Relaxed structures from a DFT study of an Al dangling bond (backed by three N) near the interface of Si3N4 on the polar faces of Al0.25Ga0.75N

They can include metastable forms and reference structures, such as a clean host or a free molecule. Learned potentials proposed many of the starting structures, and made any amorphous part.

A periodic cell (Al40Ga110H41N292Si100, charge -1), relaxed in HSE06:
583
Lattice="11.0371 11.4701 0 -11.9201 11.4701 0 -0.3003 -0.2072 23.7841" pbc="T T T"
H -4.18 10.317 0.018
H 7.293 10.317 0.017
N 0.04 6.634 0.53
N -1.721 12.673 0.473
N 9.757 12.672 0.469
N -0.402 18.103 0.531
N -2.305 4.411 0.674
N -2.747 15.881 0.676
N 0.752 3.525 0.831
N 2.124 8.902 0.846
N -0.914 9.684 0.827
N -7.172 11.077 0.767
N 4.305 11.077 0.769
N -4.927 13.452 0.798
N 6.55 13.452 0.796
N -8.088 14.187 0.827
N 3.39 14.186 0.83
N 0.31 14.995 0.835
N -5.83 16.499 0.762
N 5.649 16.498 0.762
N 1.683 20.371 0.841
N -1.356 21.153 0.822
N -3.172 7.375 0.917
N -6.233 8.043 0.913
N 5.245 8.044 0.913
N -10.283 11.887 0.95
N -3.614 18.845 0.917
N 3.101 5.809 0.956
N -4.006 10.422 1.006
N 7.471 10.422 1.003
N 1.195 11.888 0.957
N 2.659 17.278 0.958
Ga -3.176 13.97 1.244
Ga 8.302 13.97 1.241
Ga -1.337 7.859 1.334
Al -2.226 10.972 1.32
Al 9.252 10.971 1.315
Ga -1.779 19.33 1.333
Al 0.407 1.68 1.351
Ga -0.526 4.874 1.39
Ga -3.644 5.576 1.44
Ga 1.789 7.052 1.373
Al 0.84 10.192 1.425
Ga -5.381 11.746 1.421
Ga 6.097 11.746 1.421
Ga -8.557 12.365 1.431
Ga 2.922 12.365 1.436
Al -0.035 13.151 1.356
Ga -6.232 14.663 1.394
Ga 5.247 14.662 1.396
Ga -0.968 16.345 1.393
Ga -4.086 17.046 1.441
Ga 1.347 18.522 1.373
Al 0.398 21.661 1.419
Ga 2.58 4.098 1.453
Al 4.764 6.27 1.453
Ga -4.49 8.632 1.545
Ga 6.988 8.633 1.544
Ga -7.577 9.331 1.493
Ga 3.902 9.331 1.497
Ga 2.138 15.567 1.457
Al 4.322 17.74 1.453
N -2.686 2.518 3.246
N -2.25 10.939 3.236
N 9.228 10.939 3.229
N 0.359 1.759 3.264
N -0.514 4.85 3.301
N -1.375 7.843 3.292
N 0.863 10.077 3.331
N -0.082 13.228 3.272
N -3.127 13.988 3.251
N -0.956 16.319 3.305
N -1.817 19.313 3.291
N 0.421 21.547 3.324
N 2.576 4.058 3.398
N -3.653 5.55 3.362
N -6.652 6.33 3.373
N 4.827 6.331 3.372
N 1.734 7.114 3.368
N 6.949 8.616 3.45
N -7.58 9.323 3.417
N 3.899 9.323 3.421
N -5.392 11.677 3.368
N 6.086 11.677 3.367
N -8.424 12.427 3.375
N 3.054 12.427 3.382
N -6.257 14.794 3.352
N 5.221 14.794 3.353
N 2.134 15.527 3.403
N -4.094 17.02 3.364
N 1.292 18.584 3.367
N -4.529 8.615 3.451
Ga -1.379 1.245 3.937
Ga -2.275 4.289 3.947
Al 3.042 5.83 3.921
Ga -0.931 9.648 3.933
Ga -10.232 11.919 3.913
Ga 1.247 11.919 3.919
Ga -1.821 12.715 3.942
Ga -4.922 13.485 3.927
Ga 6.558 13.485 3.927
Al 2.6 17.302 3.921
Ga -1.372 21.12 3.93
Ga 0.804 3.523 3.961
Ga -0.032 6.608 3.992
Ga -3.147 7.342 3.979
Al -6.263 8.081 4.015
Al 5.218 8.08 4.017
Al 2.141 8.854 3.999
Ga -4.025 10.436 3.971
Ga 7.456 10.437 3.97
Ga -7.133 11.145 4.033
Ga 4.348 11.145 4.037
Ga -8.016 14.228 3.985
Ga 3.464 14.227 3.99
Ga 0.362 14.993 3.965
Ga -2.717 15.759 3.95
Al -5.831 16.528 3.974
Al 5.648 16.527 3.974
Ga -0.473 18.08 3.992
Ga -3.589 18.815 3.978
Al 1.698 20.326 3.996
N 3.001 5.844 5.846
N 2.559 17.315 5.847
N -1.38 1.23 5.883
N 0.776 3.547 5.91
N -2.225 4.303 5.893
N -5.37 5.044 5.858
N -0.029 6.56 5.939
N -3.142 7.361 5.913
N -6.285 8.13 5.892
N 5.196 8.131 5.894
N -9.312 8.852 5.894
N 2.167 8.852 5.899
N -0.941 9.651 5.883
N -4.054 10.456 5.92
N 7.425 10.457 5.918
N -10.223 11.933 5.879
N 1.255 11.931 5.891
N -1.821 12.698 5.893
N -4.93 13.429 5.898
N 6.547 13.428 5.896
N -8.023 14.223 5.922
N 3.455 14.222 5.929
N 0.335 15.015 5.918
N -2.666 15.771 5.899
N -5.811 16.514 5.858
N -0.47 18.029 5.939
N -3.584 18.832 5.911
N -1.383 21.123 5.876
N -7.107 11.13 5.981
N 4.372 11.13 5.986
Ga -2.713 2.5 6.512
Ga 2.568 4.051 6.525
Al -0.494 4.8 6.524
Ga -3.602 5.556 6.5
Ga -6.703 6.321 6.517
Ga 4.774 6.321 6.519
Al 1.724 7.092 6.494
Ga -1.363 7.871 6.537
Ga -4.502 8.644 6.507
Ga 6.98 8.649 6.511
Al -7.584 9.366 6.525
Al 3.898 9.365 6.527
Ga 0.834 10.146 6.55
Ga -10.645 10.151 6.547
Ga -2.266 10.917 6.544
Ga 9.215 10.922 6.546
Al -5.372 11.684 6.532
Al 6.112 11.684 6.536
Ga -3.157 13.97 6.513
Ga -6.252 14.73 6.533
Ga 5.231 14.729 6.535
Ga 2.13 15.523 6.523
Al -0.935 16.274 6.524
Ga -4.045 17.031 6.499
Al 1.282 18.568 6.493
Ga -1.805 19.347 6.533
Ga 0.387 1.739 6.554
Ga -8.467 12.438 6.561
Ga 3.015 12.435 6.566
Ga -0.054 13.208 6.558
N -2.72 2.507 8.445
N -0.488 4.789 8.413
N -3.652 5.555 8.433
N 1.727 7.094 8.382
N -4.533 8.626 8.448
N -7.556 9.331 8.414
N 3.925 9.329 8.415
N -5.381 11.687 8.435
N 6.102 11.686 8.438
N -0.926 16.26 8.418
N -4.091 17.025 8.432
N 1.286 18.57 8.382
N 0.422 1.701 8.505
N 2.612 4.006 8.479
N -6.652 6.317 8.475
N 4.828 6.317 8.476
N -1.372 7.909 8.476
N 6.95 8.633 8.453
N -10.629 10.195 8.51
N 0.848 10.189 8.52
N -2.264 10.914 8.494
N 9.219 10.92 8.489
N -8.49 12.477 8.514
N 2.985 12.471 8.526
N -0.022 13.17 8.526
N -3.16 13.972 8.454
N -6.285 14.756 8.489
N 5.191 14.755 8.491
N 2.171 15.479 8.482
N -1.813 19.378 8.468
Ga -2.276 4.308 9.032
Ga -0.038 6.592 9.03
Ga -3.165 7.358 9.019
Al -6.258 8.092 9.031
Al 5.228 8.091 9.034
Ga -2.72 15.782 9.029
Ga -0.479 18.076 9.027
Ga -3.603 18.833 9.019
Ga -1.375 1.246 9.126
Al -5.371 5.034 9.053
Ga 3.02 5.808 9.096
Ga -9.329 8.868 9.121
Ga 2.157 8.853 9.111
Ga -4.051 10.408 9.084
Ga 7.445 10.418 9.104
Ga -7.172 11.137 9.066
Ga 4.32 11.134 9.069
Ga -1.831 12.705 9.109
Ga -4.939 13.47 9.093
Ga 6.55 13.47 9.095
Al -8.022 14.231 9.104
Al 3.459 14.229 9.104
Ga 0.403 14.986 9.131
Al -5.812 16.505 9.052
Ga 2.579 17.289 9.093
Ga 0.841 3.499 9.156
Ga -0.918 9.69 9.192
Al -10.203 11.935 9.17
Al 1.279 11.922 9.166
Ga -1.356 21.168 9.19
N -5.354 5.003 10.945
N -3.138 7.382 10.926
N -6.269 8.087 10.919
N 5.218 8.087 10.92
N -5.788 16.473 10.943
N -0.458 18.106 10.949
N -3.577 18.85 10.926
N -1.405 1.314 11.048
N -2.287 4.317 10.955
N 2.967 5.838 11.041
N -0.02 6.638 10.953
N -4.042 10.407 11.045
N -7.205 11.048 11.005
N 4.274 11.047 11.008
N -8.007 14.24 11.003
N 3.46 14.236 11.002
N -2.723 15.782 10.952
N 2.521 17.314 11.04
N 0.817 3.484 11.132
N -9.306 8.813 11.086
N 2.18 8.804 11.079
N 7.457 10.42 11.066
N -10.199 11.922 11.075
N 1.247 11.919 11.086
N -1.85 12.764 11.052
N -4.878 13.449 11.063
N 6.595 13.454 11.063
N 0.379 14.964 11.127
N -0.921 9.752 11.21
N -1.357 21.21 11.188
Ga -0.5 4.843 11.528
Ga -0.951 16.335 11.526
Al -2.682 2.577 11.58
Ga -3.616 5.617 11.583
Ga -6.698 6.272 11.559
Ga 4.782 6.269 11.557
Ga -1.38 7.893 11.603
Ga -4.498 8.595 11.567
Ga 6.993 8.608 11.568
Al -7.559 9.268 11.603
Al 3.93 9.264 11.601
Ga -5.45 11.632 11.588
Ga 6.041 11.637 11.6
Al -0.085 13.176 11.643
Al -3.133 14.048 11.576
Ga -6.247 14.704 11.632
Ga 5.229 14.698 11.627
Ga -4.059 17.092 11.581
Ga -1.819 19.374 11.598
Al 1.669 7.064 11.675
Ga -8.442 12.446 11.697
Ga 3.037 12.434 11.702
Al 1.225 18.552 11.677
Ga 2.582 4.04 11.787
Ga -2.347 11.025 11.755
Ga 9.19 11.057 11.789
Ga 2.162 15.529 11.781
Al 0.358 1.65 11.89
Ga 0.943 10.113 11.863
Ga -10.554 10.159 11.887
H -0.201 12.977 13.223
H -8.058 12.631 13.303
H 3.244 12.59 13.286
N -2.576 2.951 13.392
N -5.826 11.455 13.415
N 5.643 11.498 13.432
N -2.977 14.416 13.382
N -0.691 5.196 13.456
N -3.408 5.771 13.499
N -6.473 6.099 13.458
N 5.008 6.101 13.455
N 1.384 7.155 13.548
N -1.493 7.812 13.497
N -4.505 8.274 13.454
N 6.973 8.274 13.455
N -1.126 16.667 13.454
N -3.845 17.237 13.496
N -1.935 19.28 13.494
N -7.424 8.679 13.558
N 4.05 8.686 13.556
N 0.946 18.622 13.553
N 2.947 4.281 13.662
N -6.351 14.615 13.721
N 5.123 14.608 13.735
N 2.502 15.746 13.661
N -9.89 9.827 13.824
N 1.567 9.832 13.817
N -2.906 11.476 13.808
N 8.554 11.476 13.832
H -0.029 4.526 13.875
Si -2.337 4.564 13.932
H -7.217 9.613 13.945
H 4.257 9.619 13.946
H 6.096 14.858 13.943
Si -2.77 16.035 13.927
H -0.462 16.003 13.877
Si -3.089 7.409 14.006
Si -5.995 7.61 14.043
Si 5.483 7.61 14.04
H -5.384 14.855 13.957
Si -3.53 18.879 14.005
Si -0.223 6.833 14.112
Si -0.662 18.31 14.113
Si -7.374 16.119 14.211
Si 4.104 16.119 14.216
H 0.439 2.647 14.253
Si 2.375 8.345 14.312
H 0.002 14.119 14.305
Si 1.939 19.813 14.318
H -2.167 10.986 14.36
H 9.306 10.989 14.366
Si -6.369 12.798 14.405
Si -4.533 11.196 14.488
Si 6.94 11.196 14.502
Si 5.165 12.827 14.461
Si -3.099 13.197 14.565
Si 8.393 13.191 14.569
N 0.546 3.369 15.002
N 0.107 14.855 15.013
Si 2.164 3.889 15.117
Si -10.594 10.611 15.093
Si 0.893 10.605 15.111
N -4.687 12.86 15.124
Si 1.726 15.374 15.126
N 6.807 12.863 15.165
N -10.397 12.274 15.393
N 1.078 12.277 15.384
N -0.81 10.653 15.533
N -1.256 22.12 15.532
N -2.274 4.324 15.6
N -2.722 15.788 15.595
N -3.019 7.857 15.714
N -8.554 14.205 15.706
N 2.92 14.214 15.712
N -3.465 19.326 15.715
N -1.399 1.839 15.784
N -5.794 7.653 15.756
N 5.679 7.652 15.754
N -4.894 10.181 15.79
N 6.567 10.177 15.794
N -7.273 11.929 15.765
N 4.208 11.945 15.776
N -1.835 13.308 15.768
N -0.39 6.789 15.867
N -7.222 16.302 15.946
N 4.25 16.307 15.95
N -0.837 18.258 15.867
Si -0.864 3.456 16.019
N -8.673 8.038 16.012
N 2.798 8.048 16.006
Si -1.312 14.928 16.024
Si -0.105 0.812 16.119
Si -0.549 12.281 16.133
Si -8.902 12.645 16.148
Si 2.576 12.653 16.147
H -2.423 5.118 16.205
H -2.882 16.58 16.2
N 1.939 5.243 16.251
Si -4.449 8.592 16.288
Si 7.024 8.589 16.289
N 1.495 16.721 16.257
Si -1.677 7.583 16.746
Si -7.11 7.931 16.75
Si 4.362 7.93 16.745
N -10.202 10.019 16.741
Si -2.121 19.057 16.747
N 1.277 10.025 16.751
Si -6.218 10.867 16.77
Si 5.256 10.866 16.78
Si -7.392 14.81 16.834
Si 4.084 14.817 16.844
H -5.528 13.508 16.906
H 5.96 13.526 16.923
Si 3.433 5.389 17.049
Si 0.485 5.745 17.001
Si 0.039 17.221 17.004
Si 2.989 16.868 17.056
Si -0.81 21.674 17.146
Si -0.372 10.203 17.151
Si -8.977 9.164 17.438
Si 2.5 9.161 17.444
N -7.241 9.576 17.38
N 4.231 9.575 17.382
N -0.417 4.214 17.465
N -0.863 15.684 17.467
N -6.239 13.823 17.573
N 5.239 13.833 17.582
H -4.675 6.055 17.698
H -5.115 17.525 17.698
N -1.184 8.917 17.789
N -9.328 12.825 17.796
N 2.141 12.831 17.793
N -1.624 20.388 17.788
N -0.149 0.317 17.857
N -2.082 6.434 17.942
N 4.042 6.701 17.948
N -0.595 11.788 17.86
N -2.524 17.906 17.943
N -4.402 8.77 18.006
N 7.075 8.77 18.006
N -5.08 11.592 18.03
N 6.394 11.592 18.034
N 3.608 18.173 17.955
N 3.496 4.005 18.059
N 3.048 15.481 18.064
H -9.92 12.104 18.179
H 1.575 12.099 18.192
N 0.599 6.745 18.437
N 0.156 18.216 18.44
H -3.176 13.615 18.515
H 8.318 13.612 18.485
Si -3.552 5.997 18.649
Si -3.994 17.469 18.65
Si -4.117 10.363 18.727
Si 7.362 10.363 18.729
Si -9.25 14.203 18.795
Si 2.225 14.206 18.798
Si -1.421 3.892 18.901
Si -1.864 15.364 18.905
N -1.836 2.211 18.982
Si -6.017 12.753 19.003
Si 5.46 12.754 19.008
N -2.277 13.683 18.982
N -3.128 4.433 19.198
Si -0.915 6.514 19.224
N -9.374 8.847 19.182
N 2.101 8.846 19.184
N -3.57 15.905 19.198
Si -1.357 17.988 19.227
Si -1.117 0.687 19.269
Si -1.562 12.157 19.276
N -2.508 10.674 19.355
N 8.97 10.675 19.354
Si -1.376 9.3 19.486
Si -1.816 20.772 19.484
Si -4.982 8.128 19.567
Si 6.495 8.127 19.567
Si 4.265 6.281 19.666
Si 3.826 17.752 19.671
N 1.295 3.033 19.822
Si 1.597 7.266 19.783
N -6.942 11.412 19.811
N 4.533 11.412 19.811
N 0.851 14.505 19.826
Si 1.157 18.739 19.784
N -0.553 4.98 19.931
N -0.995 16.453 19.933
N -8.116 13.772 19.988
N 3.362 13.772 19.987
N -6.502 16.381 20.028
N 4.977 16.38 20.03
N 2.557 5.862 20.125
N -3.985 6.864 20.101
N -6.588 7.929 20.121
N 4.888 7.929 20.117
N 2.116 17.334 20.127
N -4.427 18.335 20.101
N -1.585 7.776 20.169
N -4.843 9.756 20.168
N 6.633 9.756 20.169
N -5.529 13.96 20.219
N 5.948 13.958 20.225
N -2.028 19.249 20.17
Si -4.378 4.057 20.292
Si -4.821 15.53 20.291
N -0.031 9.893 20.438
Si -9.763 10.065 20.419
Si 1.713 10.065 20.422
N -9.785 11.791 20.362
N 1.692 11.791 20.361
N -0.471 21.362 20.437
Si 1.12 4.66 20.464
Si 0.678 16.133 20.467
Si -6.698 9.745 20.649
Si 4.779 9.745 20.649
Si -7.03 14.843 20.61
Si 4.448 14.842 20.613
Si -8.152 12.207 20.652
Si 3.324 12.207 20.654
Si 1.125 1.602 20.903
Si 0.682 13.073 20.905
N -0.493 0.938 20.996
H -0.388 10.706 20.953
N -0.935 12.408 20.998
H -0.828 22.175 20.952
Si -2.79 7.376 21.317
H 0.146 8.223 21.347
Si -3.233 18.848 21.318
H -0.296 19.694 21.348
N 0.692 7.364 21.398
N 0.25 18.835 21.399
N -8.339 9.891 21.516
N 3.137 9.891 21.517
Si -4.22 10.092 21.765
Si 7.258 10.093 21.765
N -4.134 4.324 22.032
N -3.548 11.747 22.022
N 7.93 11.746 22.02
N -4.575 15.794 22.031
N 0.769 4.83 22.179
N -1.937 6.031 22.212
N -3.282 8.743 22.174
N 8.194 8.743 22.175
N 0.327 16.3 22.181
N -2.38 17.502 22.212
N -5.949 10.151 22.252
N 5.527 10.151 22.252
H -4.353 12.293 22.344
H 7.126 12.294 22.341
N -7.854 12.412 22.331
N 3.621 12.412 22.332
N -7.412 15.116 22.268
N 4.064 15.115 22.269
Si -1.669 1.255 22.373
N 1.665 2.3 22.391
N -1.373 3.035 22.38
H -6.015 6.14 22.393
H 5.464 6.141 22.392
Si -2.111 12.726 22.377
N 1.222 13.769 22.395
N -1.815 14.505 22.383
Si -0.171 6.24 22.49
Si -0.613 17.711 22.492
Si -2.523 4.406 22.685
Si -2.965 15.877 22.687
Si -7.428 10.83 22.801
Si 4.049 10.829 22.803
Si -6.159 16.221 22.791
Si 5.32 16.22 22.791
Si 0.366 3.35 22.892
Si -8.501 13.885 22.891
Si 2.977 13.884 22.894
Si -0.076 14.821 22.895
H 1.892 8.685 23.61
H -1.261 9.459 23.589
H 1.452 20.152 23.605
H -1.705 20.927 23.585
H -3.525 7.333 23.692
H -6.502 7.886 23.678
H 4.974 7.889 23.678
H -3.968 18.802 23.692
